Relaxed structures: Fm-3m VN(100) on I4/mmm Ba3In2O6(001)

2 cells of VN(100) on 1 of Ba3In2O6(001), with [010] along [010]; the film is strained by +2.3% and +2.3% in the plane and −1.0% along its normal. The learned potential PET-MAD placed the film on the substrate, for up to three pairs of terminations. DFT then relaxed up to 6 Å on each side of the interface, with the rest of the substrate held and the rest of the film rigid, and the same atoms of each slab alone.

The interface (9 Ba, 6 In, 12 N, 18 O and 12 V atoms), relaxed in r2SCAN+rVV10:
57
Lattice="4.1927 0 0 0 4.1927 0 0 0 56" pbc="T T F"
O 2.092 2.101 6.832
Ba 0.002 4.19 7.153
In 2.096 2.098 8.891
O 2.096 0.001 9.292
O 4.192 2.096 9.289
Ba 4.192 4.191 11.1
O 2.096 0 12.914
O 0 2.096 12.914
In 2.096 2.096 13.308
Ba 0 0 15.052
O 2.096 2.096 15.39
O 0 0 17.598
Ba 2.096 2.096 17.936
In 0 0 19.68
O 2.096 0 20.074
O 0 2.096 20.074
Ba 2.096 2.096 21.88
O 2.096 0 23.686
O 0 2.096 23.686
In 0 0 24.08
Ba 2.096 2.096 25.825
O 0 0 26.162
O 2.096 2.096 28.37
Ba 0 0 28.708
In 2.096 2.096 30.453
O 2.096 0 30.847
O 0 2.096 30.847
Ba 0.007 4.189 32.563
O 0.016 2.086 34.536
O 2.109 4.181 34.548
In 2.108 2.082 34.726
Ba 4.162 4.145 36.377
O 2.245 2.168 36.936
V 2.164 2.083 38.812
N 2.383 0.16 38.977
N 0.246 2.29 38.978
V 0.345 0.249 39.278
N 2.379 2.29 40.917
V 2.287 0.267 41.038
V 0.353 2.184 41.038
N 0.208 0.107 41.108
N 2.386 0.072 43.043
V 2.207 2.111 42.971
N 0.168 2.288 43.044
V 0.372 0.274 43.104
N 0.228 0.136 45.032
V 2.324 0.136 45.032
V 0.228 2.233 45.032
N 2.324 2.233 45.032
V 0.24 0.137 47.132
N 2.335 0.138 47.052
N 0.239 2.234 47.052
V 2.336 2.234 47.132
V 2.327 0.138 48.929
V 0.23 2.234 48.929
N 0.234 0.139 49.153
N 2.331 2.235 49.153

The strained slab of Fm-3m VN(100) alone (12 N and 12 V atoms), relaxed in r2SCAN+rVV10:
24
Lattice="4.1927 0 0 0 4.1927 0 0 0 24" pbc="T T F"
N 2.328 0.087 6.886
N 0.238 2.176 6.883
V 0.3 0.15 7.118
V 2.263 2.113 7.118
N 0.165 0.012 8.982
V 2.214 0.202 8.976
V 0.355 2.06 8.973
N 2.403 2.25 8.981
N 2.383 0.032 10.983
V 0.351 0.196 11.001
V 2.219 2.065 10.998
N 0.186 2.228 10.982
N 0.231 0.082 12.98
V 2.327 0.082 12.98
V 0.231 2.178 12.98
N 2.327 2.178 12.98
N 2.338 0.083 15
N 0.242 2.179 15
V 0.243 0.083 15.079
V 2.339 2.179 15.079
V 2.33 0.083 16.877
V 0.233 2.179 16.877
N 0.238 0.084 17.101
N 2.334 2.18 17.101
